Relaxed structures: I41/amd CaCrO4(101) on P63/mmc MoSe2(0001)

2 cells of CaCrO4(101) on 7 of MoSe2(0001), with [1-1-1] along [1-100]; the film is strained by +0.9% and −4.5% in the plane and +2.2% along its normal. The learned potential PET-MAD placed the film on the substrate, for up to three pairs of terminations. DFT then relaxed up to 6 Å on each side of the interface, with the rest of the substrate held and the rest of the film rigid, and the same atoms of each slab alone.

The interface (16 Ca, 16 Cr, 28 Mo, 64 O and 56 Se atoms), relaxed in r2SCAN+rVV10:
180
Lattice="0 5.733 0 -11.5849 -2.8665 0 0 0 57.6" pbc="T T F"
Se -9.925 -1.911 7.068
Se -11.58 0.955 7.068
Se -8.27 0.955 7.068
Se -4.96 0.955 7.068
Se -1.65 0.955 7.068
Se -6.615 3.822 7.068
Se -3.305 3.822 7.068
Mo -11.582 -0.956 8.723
Mo -8.272 -0.956 8.723
Mo -4.962 -0.956 8.723
Mo -9.927 1.91 8.723
Mo -6.617 1.91 8.723
Mo -3.307 1.91 8.723
Mo -1.652 4.777 8.723
Se -9.928 -1.912 10.372
Se -11.583 0.954 10.372
Se -8.273 0.954 10.372
Se -4.963 0.954 10.372
Se -1.653 0.954 10.372
Se -6.617 3.821 10.372
Se -3.308 3.821 10.372
Se -8.275 -0.956 13.657
Se -4.965 -0.956 13.657
Se -9.93 1.911 13.657
Se -6.62 1.911 13.657
Se -3.31 1.911 13.657
Se 0 1.911 13.657
Se -1.655 4.777 13.657
Mo -9.93 -1.911 15.316
Mo -8.275 0.955 15.316
Mo -4.965 0.956 15.316
Mo -1.655 0.956 15.316
Mo -6.62 3.822 15.316
Mo -3.31 3.822 15.316
Mo 0 3.822 15.316
Se -8.275 -0.956 16.975
Se -4.965 -0.956 16.975
Se -9.93 1.911 16.975
Se -6.62 1.911 16.975
Se -3.31 1.911 16.975
Se 0 1.911 16.975
Se -1.655 4.777 16.975
Se -9.93 -1.911 20.22
Se -8.275 0.955 20.22
Se -4.965 0.956 20.22
Se -1.655 0.956 20.22
Se -6.62 3.822 20.22
Se -3.31 3.822 20.22
Se 0 3.822 20.22
Mo -8.275 -0.956 21.879
Mo -4.965 -0.956 21.879
Mo -9.93 1.911 21.879
Mo -6.62 1.911 21.879
Mo -3.31 1.911 21.879
Mo 0 1.911 21.879
Mo -1.655 4.777 21.879
Se -9.93 -1.911 23.538
Se -8.275 0.955 23.538
Se -4.965 0.956 23.538
Se -1.655 0.956 23.538
Se -6.62 3.822 23.538
Se -3.31 3.822 23.538
Se 0 3.822 23.538
Se -11.541 -1.005 26.791
Se -8.227 -1 26.778
Se -4.914 -1.004 26.798
Se -9.877 1.867 26.784
Se -6.572 1.864 26.781
Se -3.254 1.864 26.785
Se -1.61 4.737 26.786
Mo -9.87 -1.952 28.438
Mo -11.538 0.917 28.432
Mo -8.222 0.902 28.441
Mo -4.911 0.928 28.44
Mo -6.59 3.768 28.44
Mo -3.245 3.761 28.446
Mo -1.615 0.906 28.456
Se -11.525 -1.002 30.084
Se -8.227 -1 30.113
Se -4.917 -1.004 30.057
Se -9.879 1.87 30.087
Se -6.573 1.86 30.101
Se -3.259 1.863 30.122
Se -1.603 4.725 30.109
O -3.226 0.025 32.989
Ca -11.05 0.39 32.995
Ca -5.256 -1.038 33.072
O -9.011 1.445 33.076
O -1.193 1.738 33.074
O -6.966 3.161 33.074
O -9.711 -1.438 33.596
O -3.919 2.862 33.624
O -6.57 0.602 33.748
O -0.783 4.903 33.686
Cr -1.851 0.423 33.78
Cr -7.625 1.867 33.823
Cr -9.885 -1.179 35.186
Cr -4.078 3.107 35.217
O -10.9 0.121 35.261
O -5.079 4.416 35.318
O -2.08 0.625 35.402
O -7.835 2.104 35.439
O -8.464 -0.864 35.94
O -10.535 -2.471 35.951
O -4.735 1.817 35.974
O -2.646 3.405 35.956
Ca -6.437 0.251 36.331
Ca -0.64 4.552 36.313
Ca -2.867 1.538 37.527
Ca -8.665 2.983 37.523
O -4.596 -0.078 37.928
O -10.388 1.356 37.928
O -6.6 -1.601 37.953
O -0.808 2.699 37.953
O -1.449 -0.24 38.299
O -7.242 1.194 38.299
O -9.934 -1.185 38.664
O -4.142 3.115 38.664
Cr -10.98 0.08 38.75
Cr -5.188 4.38 38.75
Cr -1.638 0.029 39.927
Cr -7.43 1.462 39.927
O -2.682 1.296 40.014
O -8.475 2.729 40.014
O -5.38 -1.087 40.379
O -11.172 0.346 40.379
O -0.223 0.273 40.721
O -6.016 1.706 40.721
O -8.025 0.189 40.752
O -2.232 4.489 40.752
Ca -9.733 -1.442 41.157
Ca -3.941 2.858 41.157
Ca -6.192 -0.089 42.351
Ca -0.4 4.21 42.351
O -7.903 -1.719 42.758
O -4.115 1.057 42.783
O -9.908 2.491 42.783
O -2.11 2.581 42.758
O -10.549 -0.448 43.13
O -4.757 3.852 43.13
O -1.656 0.04 43.495
O -7.449 1.473 43.495
Cr -2.703 1.305 43.581
Cr -8.495 2.738 43.581
O -5.99 -0.345 44.844
Cr -10.738 -0.179 44.758
O -0.197 3.954 44.844
Cr -4.945 4.121 44.758
O -2.895 1.571 45.209
O -8.687 3.005 45.209
O -11.332 -1.452 45.583
O -9.323 0.064 45.552
O -5.54 2.848 45.583
O -3.531 4.364 45.552
Ca -1.474 -0.209 45.986
Ca -7.267 1.224 45.986
Ca -9.487 -1.795 47.195
Ca -3.695 2.505 47.195
O -7.456 -0.681 47.525
O -1.663 3.619 47.525
O -5.401 0.947 47.564
O -11.194 2.381 47.564
O -2.29 0.645 48.119
O -8.083 2.078 48.119
O -10.814 -0.216 48.232
O -5.022 4.084 48.232
Cr -6.051 -0.359 48.3
Cr -0.258 3.94 48.3
Cr -2.494 0.911 49.735
Cr -8.286 2.344 49.735
O -9.291 -2.082 49.784
O -3.499 2.217 49.784
O -6.259 -0.121 49.886
O -0.467 4.179 49.886
Ca -10.665 -0.491 50.469
O -3.222 -0.336 50.493
O -9.014 1.097 50.493
O -1.095 1.285 50.484
O -6.888 2.719 50.484
Ca -4.872 3.809 50.469

The strained slab of I41/amd CaCrO4(101) alone (16 Ca, 16 Cr and 64 O atoms), relaxed in r2SCAN+rVV10:
96
Lattice="0 5.733 0 -11.5849 -2.8665 0 0 0 30.72" pbc="T T F"
Ca -5.215 -1.08 6.645
O -3.212 0.029 6.647
Ca -11.007 0.353 6.644
O -9.004 1.462 6.645
O -1.077 1.633 6.631
O -6.87 3.068 6.632
O -9.627 -1.435 7.237
O -3.833 2.867 7.237
O -6.599 0.506 7.336
O -0.808 4.804 7.336
Cr -1.805 0.387 7.392
Cr -7.598 1.82 7.392
Cr -9.841 -1.205 8.824
Cr -4.049 3.095 8.824
O -10.877 0.079 8.893
O -5.086 4.377 8.894
O -2 0.655 9.008
O -7.794 2.087 9.008
O -10.486 -2.519 9.554
O -8.441 -0.878 9.607
O -4.693 1.78 9.553
O -2.649 3.423 9.607
Ca -6.405 0.228 9.927
Ca -0.613 4.528 9.927
Ca -2.837 1.514 11.134
Ca -8.629 2.947 11.134
O -4.565 -0.106 11.537
O -10.357 1.327 11.537
O -0.777 2.67 11.562
O -6.57 4.103 11.562
O -1.419 -0.269 11.908
O -7.211 1.165 11.908
O -9.903 -1.214 12.273
O -4.111 3.086 12.273
Cr -10.95 0.051 12.359
Cr -5.157 4.351 12.359
Cr -1.607 0.001 13.536
Cr -7.4 1.434 13.536
O -2.652 1.267 13.622
O -8.444 2.7 13.622
O -5.349 -1.116 13.988
O -11.142 0.318 13.988
O -0.193 0.244 14.33
O -5.985 1.677 14.33
O -7.994 0.161 14.361
O -2.202 4.461 14.361
Ca -9.703 -1.471 14.765
Ca -3.91 2.829 14.765
Ca -6.162 -0.118 15.96
Ca -0.369 4.182 15.96
O -7.872 -1.748 16.367
O -4.085 1.029 16.392
O -9.877 2.462 16.392
O -2.08 2.552 16.367
O -10.518 -0.476 16.738
O -4.726 3.823 16.738
O -1.626 0.012 17.104
O -7.418 1.445 17.104
Cr -2.672 1.276 17.19
Cr -8.464 2.71 17.19
Cr -10.707 -0.207 18.367
Cr -4.915 4.092 18.367
O -5.959 -0.374 18.453
O -0.166 3.926 18.453
O -2.864 1.543 18.818
O -8.656 2.976 18.818
O -11.301 -1.481 19.192
O -9.292 0.036 19.161
O -5.509 2.819 19.192
O -3.5 4.335 19.161
Ca -1.444 -0.238 19.595
Ca -7.236 1.195 19.595
Ca -9.456 -1.824 20.804
Ca -3.664 2.476 20.804
O -7.425 -0.71 21.134
O -1.633 3.59 21.134
O -5.371 0.919 21.172
O -11.163 2.352 21.172
O -2.26 0.616 21.728
O -8.052 2.049 21.728
O -10.784 -0.244 21.841
O -4.991 4.055 21.841
Cr -6.02 -0.388 21.909
Cr -0.228 3.912 21.909
Cr -2.463 0.882 23.343
Cr -8.255 2.316 23.343
O -9.261 -2.111 23.393
O -3.468 2.189 23.393
O -6.229 -0.15 23.495
O -0.436 4.15 23.495
Ca -10.634 -0.52 24.078
O -3.191 -0.365 24.102
O -8.984 1.068 24.102
O -1.065 1.256 24.093
O -6.857 2.69 24.093
Ca -4.842 3.78 24.078

The interface (16 Ca, 16 Cr, 28 Mo, 64 O and 56 Se atoms), relaxed in r2SCAN+rVV10:
180
Lattice="0 5.733 0 -11.5849 -2.8665 0 0 0 60.48" pbc="T T F"
Se -9.925 -1.911 6.976
Se -11.58 0.955 6.976
Se -8.27 0.955 6.976
Se -4.96 0.955 6.976
Se -1.65 0.955 6.976
Se -6.615 3.822 6.976
Se -3.305 3.822 6.976
Mo -11.582 -0.956 8.631
Mo -8.272 -0.956 8.631
Mo -4.962 -0.956 8.631
Mo -9.927 1.91 8.631
Mo -6.617 1.91 8.631
Mo -3.307 1.91 8.631
Mo -1.652 4.777 8.631
Se -9.928 -1.912 10.28
Se -11.583 0.954 10.28
Se -8.273 0.954 10.28
Se -4.963 0.954 10.28
Se -1.653 0.954 10.28
Se -6.617 3.821 10.28
Se -3.308 3.821 10.28
Se -8.275 -0.956 13.565
Se -4.965 -0.956 13.565
Se -9.93 1.911 13.565
Se -6.62 1.911 13.565
Se -3.31 1.911 13.565
Se 0 1.911 13.565
Se -1.655 4.777 13.565
Mo -9.93 -1.911 15.224
Mo -8.275 0.955 15.224
Mo -4.965 0.956 15.224
Mo -1.655 0.956 15.224
Mo -6.62 3.822 15.224
Mo -3.31 3.822 15.224
Mo 0 3.822 15.224
Se -8.275 -0.956 16.883
Se -4.965 -0.956 16.883
Se -9.93 1.911 16.883
Se -6.62 1.911 16.883
Se -3.31 1.911 16.883
Se 0 1.911 16.883
Se -1.655 4.777 16.883
Se -9.93 -1.911 20.128
Se -8.275 0.955 20.128
Se -4.965 0.956 20.128
Se -1.655 0.956 20.128
Se -6.62 3.822 20.128
Se -3.31 3.822 20.128
Se 0 3.822 20.128
Mo -8.275 -0.956 21.787
Mo -4.965 -0.956 21.787
Mo -9.93 1.911 21.787
Mo -6.62 1.911 21.787
Mo -3.31 1.911 21.787
Mo 0 1.911 21.787
Mo -1.655 4.777 21.787
Se -9.93 -1.911 23.446
Se -8.275 0.955 23.446
Se -4.965 0.956 23.446
Se -1.655 0.956 23.446
Se -6.62 3.822 23.446
Se -3.31 3.822 23.446
Se 0 3.822 23.446
Se -8.263 -0.942 26.672
Se -4.958 -0.945 26.693
Se -9.932 1.916 26.672
Se -6.611 1.927 26.684
Se -3.308 1.925 26.693
Se -0.004 1.924 26.676
Se -1.658 4.789 26.691
Mo -9.925 -1.901 28.314
Mo -11.583 0.966 28.338
Mo -8.273 0.97 28.326
Mo -4.964 0.967 28.342
Mo -1.651 0.967 28.343
Mo -6.619 3.836 28.343
Mo -3.307 3.834 28.352
Se -11.56 -0.953 29.978
Se -8.287 -0.935 29.975
Se -4.967 -0.943 30.006
Se -9.924 1.928 29.987
Se -6.624 1.921 29.996
Se -3.31 1.917 30.003
Se -1.647 4.792 30.004
O -6.966 -1.717 32.492
O -1.384 2.661 32.456
O -8.4 -0.023 33.929
Cr -7.363 -1.289 33.959
Cr -1.62 3.055 33.967
O -2.586 4.37 34.038
O -0.149 3.324 34.749
O -5.968 -0.929 34.83
O -2.303 1.767 34.801
O -8.04 3.138 34.773
Ca -9.622 1.435 35.149
Ca -3.865 0.059 35.196
Ca -0.491 1.574 36.408
Ca -6.282 3.008 36.428
O -9.932 -0.323 36.771
O -7.894 1.306 36.838
O -4.135 3.983 36.781
O -2.113 -0.097 36.855
O -4.864 1.125 37.103
O -10.645 2.542 37.095
O -1.715 3.068 37.546
O -7.53 -1.254 37.557
Cr -8.553 0.013 37.592
Cr -2.753 4.324 37.592
Cr -5.037 1.378 38.735
Cr -10.825 2.805 38.725
O -0.225 1.237 38.826
O -6.021 2.675 38.842
O -8.795 0.272 39.187
O -3.003 4.572 39.187
O -3.639 1.632 39.529
O -9.431 3.065 39.529
O -5.648 0.116 39.56
O -11.44 1.549 39.56
Ca -7.356 -1.516 39.965
Ca -1.564 2.784 39.965
Ca -3.815 -0.163 41.159
Ca -9.608 1.27 41.159
O -11.319 -0.36 41.566
O -1.738 0.984 41.591
O -7.531 2.417 41.591
O -5.526 3.94 41.566
O -8.172 -0.522 41.937
O -2.38 3.778 41.937
O -5.072 1.399 42.303
O -10.864 2.833 42.303
Cr -0.326 1.231 42.389
Cr -6.118 2.664 42.389
Cr -8.361 -0.253 43.566
Cr -2.568 4.047 43.566
O -3.613 -0.419 43.652
O -9.405 1.014 43.652
O -0.518 1.498 44.017
O -6.31 2.931 44.017
O -8.955 -1.526 44.391
O -6.946 -0.01 44.36
O -3.163 2.774 44.391
O -1.154 4.29 44.36
Ca -4.871 1.142 44.795
Ca -10.664 2.576 44.795
Ca -1.33 2.495 45.99
Ca -7.123 3.928 45.99
O -5.046 -0.658 46.422
O -10.838 0.776 46.422
O -3.041 0.866 46.397
O -8.834 2.299 46.397
O -11.48 -2.163 46.768
O -5.687 2.137 46.768
O -8.454 -0.258 47.119
O -2.662 4.042 47.119
Cr -3.65 -0.399 47.223
Cr -9.443 1.034 47.223
Cr -0.133 0.958 48.365
O -1.156 2.224 48.412
Cr -5.926 2.392 48.365
O -6.949 3.657 48.412
O -3.831 -0.144 48.849
O -9.623 1.289 48.849
O -6.576 1.092 49.104
O -0.784 5.392 49.104
O -10.33 -1.576 49.162
O -4.538 2.724 49.162
Ca -8.187 -0.602 49.558
Ca -2.395 3.698 49.558
Ca -4.821 0.93 50.785
Ca -10.613 2.364 50.785
O -6.41 -0.748 51.185
O -2.737 1.942 51.185
O -8.53 3.375 51.185
O -0.617 3.552 51.185
O -0.293 0.948 51.892
O -6.086 2.381 51.892
Cr -1.285 2.237 51.995
Cr -7.077 3.67 51.995
O -7.334 -1.718 53.504
O -1.541 2.582 53.504

The strained slab of I41/amd CaCrO4(101) alone (16 Ca, 16 Cr and 64 O atoms), relaxed in r2SCAN+rVV10:
96
Lattice="0 5.733 0 -11.5849 -2.8665 0 0 0 34.56" pbc="T T F"
O -7.102 -1.652 6.755
O -1.31 2.647 6.755
Cr -7.373 -1.28 8.254
O -8.36 0.02 8.341
Cr -1.581 3.02 8.254
O -2.567 4.321 8.341
O -5.919 -0.998 9.071
O -2.257 1.716 9.081
O -8.049 3.148 9.081
O -0.126 3.302 9.071
Ca -3.84 0.026 9.454
Ca -9.632 1.459 9.454
Ca -0.484 1.57 10.695
Ca -6.276 3.003 10.695
O -9.918 -0.332 11.087
O -4.125 3.968 11.087
O -2.101 -0.113 11.16
O -7.893 1.32 11.16
O -4.849 1.105 11.406
O -10.642 2.538 11.406
O -7.5 -1.246 11.852
Cr -8.537 0.011 11.892
O -1.708 3.054 11.852
Cr -2.744 4.311 11.892
Cr -5.025 1.365 13.031
Cr -10.818 2.798 13.031
O -0.216 1.228 13.141
O -6.008 2.661 13.141
O -8.784 0.26 13.488
O -2.992 4.56 13.488
O -3.628 1.62 13.831
O -9.42 3.053 13.831
O -5.637 0.103 13.862
O -11.429 1.537 13.862
Ca -7.345 -1.528 14.266
Ca -1.553 2.772 14.266
Ca -3.804 -0.175 15.461
Ca -9.597 1.258 15.461
O -11.307 -0.372 15.868
O -1.727 0.971 15.893
O -7.52 2.405 15.893
O -5.515 3.928 15.868
O -8.161 -0.534 16.239
O -2.369 3.766 16.239
O -5.061 1.387 16.605
O -10.853 2.821 16.605
Cr -0.315 1.219 16.69
Cr -6.107 2.652 16.69
Cr -8.35 -0.265 17.867
Cr -2.557 4.035 17.867
O -3.601 -0.431 17.954
O -9.394 1.002 17.954
O -0.507 1.486 18.319
O -6.299 2.919 18.319
O -8.944 -1.538 18.692
O -6.935 -0.022 18.661
O -3.151 2.762 18.692
O -1.143 4.278 18.661
Ca -4.86 1.13 19.097
Ca -10.652 2.563 19.097
Ca -1.319 2.483 20.291
Ca -7.111 3.916 20.291
O -5.035 -0.67 20.723
O -10.827 0.763 20.723
O -3.03 0.853 20.698
O -8.822 2.287 20.698
O -11.468 -2.175 21.07
O -5.676 2.125 21.07
O -8.443 -0.27 21.421
O -2.651 4.03 21.421
Cr -3.639 -0.411 21.525
Cr -9.432 1.022 21.525
Cr -0.122 0.946 22.667
O -1.145 2.212 22.713
Cr -5.914 2.379 22.667
O -6.937 3.645 22.713
O -3.82 -0.157 23.15
O -9.612 1.277 23.15
O -6.565 1.08 23.406
O -0.773 5.38 23.406
O -10.319 -1.588 23.464
O -4.527 2.712 23.464
Ca -8.176 -0.614 23.86
Ca -2.383 3.685 23.86
Ca -4.809 0.918 25.086
Ca -10.602 2.352 25.086
O -6.398 -0.76 25.486
O -2.726 1.93 25.487
O -8.519 3.363 25.487
O -0.606 3.54 25.486
O -0.282 0.936 26.193
O -6.074 2.369 26.193
Cr -1.274 2.224 26.296
Cr -7.066 3.658 26.296
O -7.322 -1.73 27.806
O -1.53 2.57 27.806
